Relaxed structures: P4/mmm TiAl(101) on Cmc21 Ag5SbS4(110)

9 cells of TiAl(101) on 2 of Ag5SbS4(110), with [010] along [001]; the film is strained by +1.9% and −1.6% in the plane and −0.1% along its normal. The learned potential PET-MAD placed the film on the substrate, for up to three pairs of terminations. DFT then relaxed up to 6 Å on each side of the interface, with the rest of the substrate held and the rest of the film rigid, and the same atoms of each slab alone.

The interface (80 Ag, 45 Al, 64 S, 16 Sb and 45 Ti atoms), relaxed in r2SCAN+rVV10:
250
Lattice="0 8.5809 0 -14.5733 0 0 0 0 50.4" pbc="T T F"
S -12.653 7.111 6.629
S -5.367 7.111 6.629
Ag -10.486 6.183 6.862
Ag -3.199 6.183 6.862
S -8.391 5.131 7.162
S -1.105 5.131 7.162
Ag -7.607 7.244 8.295
Ag -0.32 7.244 8.295
Ag -11.717 8.447 8.315
Ag -4.431 8.447 8.315
Ag -12.597 5.632 8.696
Ag -5.311 5.632 8.696
Sb -8.913 3.694 9.034
Sb -1.626 3.694 9.034
S -7.481 0.343 10.141
S -0.195 0.343 10.141
Ag -12.395 3.043 10.235
Ag -5.108 3.043 10.235
S -10.559 5.085 10.252
S -3.272 5.085 10.252
S -11.16 0.966 10.35
S -3.873 0.966 10.35
S -14.328 4.56 10.396
S -7.041 4.56 10.396
Ag -9.278 7.206 10.679
Ag -1.991 7.206 10.679
Sb -12.847 8.024 11.398
Sb -5.56 8.024 11.398
Ag -9.123 1.287 11.996
Ag -1.836 1.287 11.996
Ag -14.123 2.977 12.435
Ag -6.836 2.977 12.435
Ag -10.885 4.242 12.649
Ag -3.599 4.242 12.649
Ag -7.94 5.687 12.755
Ag -0.653 5.687 12.755
S -13.113 0.867 13.376
S -5.826 0.867 13.376
S -9.709 7.349 13.392
S -2.423 7.349 13.392
S -9.047 3.059 13.811
S -1.76 3.059 13.811
S -12.93 5.157 13.827
S -5.643 5.157 13.827
Ag -10.817 1.396 14.448
Ag -3.53 1.396 14.448
Ag -7.871 8.533 14.554
Ag -0.584 8.533 14.554
Ag -11.987 7.235 14.879
Ag -4.7 7.235 14.879
Ag -9.525 5.687 15.264
Ag -2.239 5.687 15.264
Sb -13.242 3.683 15.765
Sb -5.955 3.683 15.765
Ag -9.413 2.945 16.506
Ag -2.126 2.945 16.506
S -11.618 0.312 16.791
S -4.332 0.312 16.791
S -8.058 0.867 16.907
S -0.771 0.867 16.907
S -7.573 5.157 16.879
S -0.286 5.157 16.879
S -11.298 4.603 16.994
S -4.012 4.603 16.994
Ag -13.504 7.235 17.279
Ag -6.217 7.235 17.279
Sb -9.675 7.973 18.02
Sb -2.388 7.973 18.02
Ag -13.391 1.396 18.521
Ag -6.105 1.396 18.521
Ag -10.93 2.945 18.906
Ag -3.644 2.945 18.906
Ag -7.759 4.242 19.231
Ag -0.473 4.242 19.231
Ag -12.1 5.687 19.337
Ag -4.814 5.687 19.337
S -9.987 0.867 19.959
S -2.7 0.867 19.959
S -13.87 7.349 19.974
S -6.583 7.349 19.974
S -13.208 3.059 20.393
S -5.921 3.059 20.393
S -9.804 5.157 20.409
S -2.518 5.157 20.409
Ag -7.691 1.396 21.03
Ag -0.404 1.396 21.03
Ag -12.032 8.533 21.136
Ag -4.745 8.533 21.136
Ag -8.861 7.235 21.461
Ag -1.574 7.235 21.461
Ag -13.686 5.687 21.846
Ag -6.399 5.687 21.846
Sb -10.116 3.683 22.347
Sb -2.829 3.683 22.347
Ag -13.574 2.945 23.088
Ag -6.287 2.945 23.088
S -8.492 0.312 23.373
S -1.206 0.312 23.373
S -12.218 0.867 23.489
S -4.932 0.867 23.489
S -11.733 5.157 23.461
S -4.447 5.157 23.461
S -8.172 4.603 23.576
S -0.886 4.603 23.576
Ag -10.378 7.235 23.861
Ag -3.091 7.235 23.861
Sb -13.836 7.973 24.602
Sb -6.549 7.973 24.602
Ag -10.265 1.396 25.103
Ag -2.979 1.396 25.103
Ag -7.804 2.945 25.488
Ag -0.518 2.945 25.488
Ag -11.92 4.242 25.813
Ag -4.633 4.242 25.813
Ag -8.974 5.687 25.919
Ag -1.687 5.687 25.919
S -14.147 0.867 26.541
S -6.861 0.867 26.541
S -10.744 7.349 26.556
S -3.457 7.349 26.556
S -10.082 3.059 26.975
S -2.795 3.059 26.975
S -13.965 5.157 26.991
S -6.678 5.157 26.991
Ag -11.851 1.396 27.612
Ag -4.565 1.396 27.612
Ag -1.726 0.09 27.902
Ag -9.042 0.171 27.858
Ag -5.607 7.207 28.04
Ag -12.757 7.237 28.15
Ag -3.21 5.645 28.349
Ag -10.144 5.961 28.483
Sb -6.806 3.596 28.883
Sb -14.154 3.778 28.991
Ag -3.12 2.777 29.64
Ag -10.555 2.866 29.605
S -12.139 4.837 29.856
S -1.27 5.327 29.927
S -5.431 0.252 29.982
S -4.859 4.581 29.98
Ag -7.555 7.293 29.985
S -8.546 4.977 30.063
Ag -0.012 7.418 30.181
S -12.625 0.429 30.288
S -9.059 0.934 30.422
S -1.836 0.845 30.469
Sb -3.655 8.111 31.786
Sb -10.797 8.56 31.992
Ag -9.141 3.215 32.094
Ag -11.903 5.894 32.14
Ag -6.908 0.376 32.217
Ag -4.219 3.463 32.174
Ag -2.446 5.63 32.224
Ag -9.174 6.157 32.242
Ag -14.335 0.688 32.337
Ag -1.48 2.919 32.269
S -6.634 3.017 32.76
S -11.635 3.159 32.767
S -6.454 6.126 32.813
S -14.432 5.97 32.873
Ti -10.6 1.657 34.43
Al -8.17 0.252 34.522
Al -3.281 0.263 34.525
Ti -5.688 1.692 34.497
Al -13.128 3.064 34.547
Al -3.251 3.134 34.544
Ti -10.588 4.482 34.476
Ti -5.709 4.544 34.477
Ti -10.582 7.39 34.475
Ti -0.901 7.375 34.508
Ti -5.729 7.48 34.547
Al -13.057 0.238 34.555
Al -8.187 3.091 34.609
Ti -0.87 4.567 34.562
Al -12.932 5.993 34.631
Al -8.155 5.968 34.594
Al -3.34 5.987 34.622
Ti -0.879 1.641 34.681
Al -9.787 0.266 36.794
Al -4.934 0.26 36.825
Ti -12.241 1.683 36.805
Ti -7.356 1.672 36.821
Ti -2.536 1.69 36.837
Al -9.8 3.097 36.815
Al -4.929 3.129 36.802
Ti -12.238 4.533 36.811
Ti -7.365 4.537 36.814
Ti -2.505 4.548 36.842
Al -9.803 5.962 36.813
Al -4.935 5.974 36.812
Al -0.065 5.984 36.834
Ti -12.216 7.418 36.825
Ti -7.393 7.404 36.813
Al -0.072 0.233 36.851
Al -0.089 3.118 36.865
Ti -2.495 7.409 36.852
Al -11.381 0.256 39.127
Al -6.523 0.256 39.127
Al -1.665 0.256 39.127
Ti -13.809 1.684 39.125
Ti -8.951 1.684 39.125
Ti -4.093 1.684 39.125
Al -11.381 3.116 39.127
Al -6.523 3.116 39.127
Al -1.665 3.116 39.127
Ti -13.809 4.544 39.125
Ti -8.951 4.544 39.125
Ti -4.093 4.544 39.125
Al -11.381 5.977 39.127
Al -6.523 5.977 39.127
Al -1.665 5.977 39.127
Ti -13.809 7.404 39.125
Ti -8.951 7.404 39.125
Ti -4.093 7.404 39.125
Al -12.973 0.255 41.435
Al -8.115 0.255 41.435
Al -3.257 0.255 41.435
Ti -10.546 1.683 41.411
Ti -5.688 1.683 41.411
Ti -0.83 1.683 41.411
Al -12.973 3.115 41.435
Al -8.115 3.115 41.435
Al -3.257 3.115 41.435
Ti -10.546 4.543 41.411
Ti -5.688 4.543 41.411
Ti -0.83 4.543 41.411
Al -12.973 5.976 41.435
Al -8.115 5.976 41.435
Al -3.257 5.976 41.435
Ti -10.546 7.403 41.411
Ti -5.688 7.403 41.411
Ti -0.83 7.403 41.411
Ti -12.143 1.682 43.68
Ti -7.286 1.682 43.68
Ti -2.428 1.682 43.68
Ti -12.143 4.542 43.68
Ti -7.286 4.542 43.68
Ti -2.428 4.542 43.68
Ti -12.143 7.403 43.68
Ti -7.286 7.403 43.68
Ti -2.428 7.403 43.68
Al -14.553 0.25 43.805
Al -9.695 0.25 43.805
Al -4.837 0.25 43.805
Al -14.553 3.11 43.805
Al -9.695 3.11 43.805
Al -4.837 3.11 43.805
Al -14.553 5.971 43.805
Al -9.695 5.971 43.805
Al -4.837 5.971 43.805

The strained slab of P4/mmm TiAl(101) alone (45 Al and 45 Ti atoms), relaxed in r2SCAN+rVV10:
90
Lattice="0 8.5809 0 -14.5733 0 0 0 0 22.4" pbc="T T F"
Al -13.062 0.264 6.531
Al -8.204 0.264 6.531
Al -3.347 0.265 6.531
Al -13.062 3.125 6.531
Al -8.204 3.125 6.531
Al -3.347 3.125 6.531
Al -13.062 5.985 6.531
Al -8.204 5.985 6.531
Al -3.347 5.985 6.531
Ti -10.613 1.695 6.662
Ti -5.755 1.694 6.662
Ti -0.898 1.695 6.662
Ti -10.613 4.555 6.662
Ti -5.755 4.555 6.663
Ti -0.898 4.555 6.662
Ti -10.613 7.415 6.662
Ti -5.756 7.415 6.662
Ti -0.898 7.415 6.662
Al -9.772 0.265 8.892
Al -4.915 0.265 8.892
Al -0.057 0.265 8.892
Ti -12.209 1.696 8.899
Ti -7.351 1.696 8.899
Ti -2.493 1.696 8.899
Al -9.772 3.126 8.892
Al -4.915 3.125 8.892
Al -0.057 3.125 8.892
Ti -12.209 4.556 8.899
Ti -7.351 4.556 8.899
Ti -2.493 4.556 8.899
Al -9.772 5.986 8.892
Al -4.915 5.986 8.892
Al -0.057 5.986 8.892
Ti -12.209 7.416 8.899
Ti -7.351 7.416 8.899
Ti -2.493 7.416 8.899
Al -11.372 0.267 11.2
Al -6.514 0.267 11.2
Al -1.657 0.267 11.2
Ti -13.8 1.695 11.198
Ti -8.942 1.695 11.198
Ti -4.084 1.695 11.198
Al -11.372 3.127 11.2
Al -6.514 3.127 11.2
Al -1.657 3.127 11.2
Ti -13.8 4.555 11.198
Ti -8.942 4.555 11.198
Ti -4.084 4.555 11.198
Al -11.372 5.988 11.2
Al -6.514 5.988 11.2
Al -1.657 5.988 11.2
Ti -13.8 7.415 11.198
Ti -8.942 7.415 11.198
Ti -4.084 7.415 11.198
Al -12.964 0.266 13.508
Al -8.106 0.266 13.508
Al -3.248 0.266 13.508
Ti -10.537 1.694 13.484
Ti -5.679 1.694 13.484
Ti -0.821 1.694 13.484
Al -12.964 3.126 13.508
Al -8.106 3.126 13.508
Al -3.248 3.126 13.508
Ti -10.537 4.554 13.484
Ti -5.679 4.554 13.484
Ti -0.821 4.554 13.484
Al -12.964 5.987 13.508
Al -8.106 5.987 13.508
Al -3.248 5.987 13.508
Ti -10.537 7.414 13.484
Ti -5.679 7.414 13.484
Ti -0.821 7.414 13.484
Ti -12.135 1.693 15.753
Ti -7.277 1.693 15.753
Ti -2.419 1.693 15.753
Ti -12.135 4.553 15.753
Ti -7.277 4.553 15.753
Ti -2.419 4.553 15.753
Ti -12.135 7.414 15.753
Ti -7.277 7.414 15.753
Ti -2.419 7.414 15.753
Al -14.544 0.261 15.878
Al -9.686 0.261 15.878
Al -4.829 0.261 15.878
Al -14.544 3.121 15.878
Al -9.686 3.121 15.878
Al -4.829 3.121 15.878
Al -14.544 5.981 15.878
Al -9.686 5.981 15.878
Al -4.829 5.981 15.878
